Relaxed structures from a DFT study of a free-standing 1.23 nm diameter [2-1-10] nanowire of Os (P63/mmc); 23 atoms per repeat

They can include metastable forms, forms that only their symmetry keeps from distorting, and reference structures, such as a clean host or a free molecule. Many lattices were held, and may come from another functional.

A wire (23 Os atoms), relaxed in PBEsol:
23
Lattice="2.7405 0 0 0 22.8 0 0 -11.4 19.7454" pbc="T F F"
Os 1.37 4.103 5.624
Os 0 6.463 5.649
Os 1.37 8.663 5.636
Os 0 1.881 5.667
Os 1.37 1.068 7.725
Os 0 3.336 7.684
Os 1.37 5.658 7.727
Os 0 8.021 7.697
Os 1.37 10.275 7.823
Os 0 1.731 9.873
Os 1.37 4.049 9.873
Os 0 6.451 9.873
Os 1.37 8.814 9.873
Os 0 11.118 9.873
Os 1.37 10.275 11.922
Os 1.37 1.068 12.02
Os 1.37 5.658 12.019
Os 0 8.021 12.048
Os 0 3.336 12.061
Os 0 1.881 14.078
Os 1.37 4.103 14.122
Os 0 6.463 14.097
Os 1.37 8.663 14.109

A wire (23 Os atoms, net moment 0.5 μB), relaxed in r2SCAN:
23
Lattice="2.7405 0 0 0 22.8 0 0 -11.4 19.7454" pbc="T F F"
Os 1.37 4.097 5.607
Os 0 6.47 5.629
Os 1.37 8.68 5.621
Os 0 1.868 5.655
Os 1.37 1.047 7.723
Os 0 3.322 7.674
Os 1.37 5.657 7.717
Os 0 8.026 7.688
Os 1.37 10.289 7.821
Os 0 1.712 9.873
Os 1.37 4.051 9.873
Os 0 6.452 9.873
Os 1.37 8.828 9.873
Os 0 11.145 9.873
Os 1.37 10.289 11.924
Os 1.37 1.046 12.023
Os 1.37 5.657 12.029
Os 0 3.322 12.072
Os 0 8.026 12.057
Os 0 1.868 14.09
Os 1.37 4.097 14.138
Os 0 6.47 14.116
Os 1.37 8.68 14.124
